Nb2S9 (P-1)

The starting structure is a guess, made by putting other elements into another crystal's structure, and relaxing or resizing it with learned potentials.

Our DFT code relaxed the cell in r2SCAN+D3(BJ), with our DFT code's soft PAW datasets, plane waves to 500 eV, Gaussian smearing of 0.02 eV. A copy was also relaxed with rVV10 (our DFT code) and the machine-learned potential MACE-MPA-0+D3(BJ).

Computing times, on virtual CPUs of a shared AMD EPYC server
Method | k-points | One run
r2SCAN+D3(BJ) (our DFT code) | 3×3×3 | 91 s on 1 CPU
r2SCAN+D3(BJ) (VASP) | 3×3×3 | not given
rVV10 (our DFT code) | 3×3×3 | 71 s on 1 CPU
r2SCAN+rVV10 (our DFT code) | 3×3×3 | 49 s on 2 CPUs
TASK (VASP) | 3×3×3 | not given
RS-DDH (our DFT code) | 2×2×2 | 69 s on 2 CPUs
HSE06+D3(BJ) (VASP) | 2×2×2 | not given
MACE-MPA-0+D3(BJ) | n/a | under 1 s on 1 CPU
PBEsol+DMFT (w2dynamics) | 4×4×4 | not given
One run is the wall time to compute the 22-atom cell from scratch, at fixed geometry with those k-points, plus any analysis of its bands, orbitals and charges, which differs between methods. One run of RS-DDH (our DFT code) leaves out the run for its permittivity. DMFT's k-points and times are for primitive cells, which can have fewer atoms, and one run covers its bands and all the iterations of its loop.

The formation energy's elemental references include the S8 molecule.

The crystal is triclinic, P-1 (No. 2), with a = 7.784 Å, b = 7.853 Å, c = 8.123 Å, α = 98.5°, β = 94.3°, γ = 91.0°. Its sites are S 2i (0.008, 0.793, 0.584), 2i (0.032, 0.194, 0.859), 2i (0.091, 0.411, 0.310), 2i (0.178, 0.811, 0.003), 2i (0.230, 0.083, 0.431), 2i (0.649, 0.538, 0.306), 2i (0.398, 0.207, 0.092), 2i (0.426, 0.665, 0.334), 2i (0.561, 0.105, 0.262); Nb 2i (0.092, 0.101, 0.137), 2i (0.413, 0.359, 0.396).

Formation energy (eV/atom): r2SCAN+D3(BJ) gives −0.772, rVV10 gives −0.705, MACE-MPA-0+D3(BJ) gives −0.684
Bulk modulus (GPa): rVV10 gives 24, MACE-MPA-0+D3(BJ) gives 24
Shear modulus (GPa): rVV10 gives 12, MACE-MPA-0+D3(BJ) gives 13

At 0 K, rVV10 finds no imaginary vibration at the zone centre.